Relaxed crystal structures

DyNi4B (P6/mmm), relaxed in r2SCAN:
{"group": "P6/mmm", "cell": {"a": 4.929, "c": 6.881}, "sites": [["Dy", "1a", 0, 0, 0], ["Dy", "1b", 0, 0, 0.5], ["Ni", "2c", "1/3", "2/3", 0], ["Ni", "6i", 0.5, 0, 0.2915], ["B", "2d", "1/3", "2/3", 0.5]]}

ScNi2 (Fd-3m), relaxed in r2SCAN:
{"group": "Fd-3m", "origin": 2, "cell": {"a": 6.848}, "sites": [["Sc", "8a", 0.125, 0.125, 0.125], ["Ni", "16d", 0.5, 0.5, 0.5]]}

ScNi4B (P6/mmm), relaxed in r2SCAN:
{"group": "P6/mmm", "cell": {"a": 4.816, "c": 6.831}, "sites": [["Sc", "1a", 0, 0, 0], ["Sc", "1b", 0, 0, 0.5], ["Ni", "2c", "1/3", "2/3", 0], ["Ni", "6i", 0.5, 0, 0.2908], ["B", "2d", "1/3", "2/3", 0.5]]}

Ta3Ni5Si (P63/mcm), relaxed in r2SCAN:
{"group": "P6_3/mcm", "cell": {"a": 8.301, "c": 7.689}, "sites": [["Ta", "12k", 0.6693, 0, 0.0616], ["Ni", "6g", 0.1684, 0, 0.25], ["Ni", "12j", 0.5024, 0.6673, 0.25], ["Ni", "2b", 0, 0, 0], ["Si", "4d", "1/3", "2/3", 0]]}

ZrNi4Be (P6/mmm), relaxed in r2SCAN:
{"group": "P6/mmm", "cell": {"a": 4.762, "c": 7.264}, "sites": [["Zr", "1a", 0, 0, 0], ["Zr", "1b", 0, 0, 0.5], ["Ni", "2c", "1/3", "2/3", 0], ["Ni", "6i", 0.5, 0, 0.2702], ["Be", "2d", "1/3", "2/3", 0.5]]}

HfCoNi (I4mm), relaxed in r2SCAN:
{"group": "I4mm", "cell": {"a": 3.171, "c": 8.432}, "sites": [["Hf", "2a", 0, 0, 0], ["Ni", "2a", 0, 0, 0.3275], ["Co", "2a", 0, 0, 0.6704]]}

Sc2Ni6B (Fm-3m), relaxed in r2SCAN:
{"group": "Fm-3m", "cell": {"a": 7.511}, "sites": [["Sc", "8c", 0.25, 0.25, 0.25], ["Ni", "24e", 0.2613, 0, 0], ["B", "4a", 0, 0, 0]]}

ScNi4B (P-6m2), relaxed in r2SCAN:
{"group": "P-6m2", "cell": {"a": 4.781, "c": 3.498}, "sites": [["Sc", "1a", 0, 0, 0], ["B", "1c", "1/3", "2/3", 0], ["Ni", "1e", "2/3", "1/3", 0], ["Ni", "3k", 0.4931, 0.5069, 0.5]]}

ScNi4Al (P-6m2), relaxed in r2SCAN:
{"group": "P-6m2", "cell": {"a": 4.861, "c": 3.847}, "sites": [["Sc", "1a", 0, 0, 0], ["Al", "1c", "1/3", "2/3", 0], ["Ni", "1e", "2/3", "1/3", 0], ["Ni", "3k", 0.5022, 0.4978, 0.5]]}
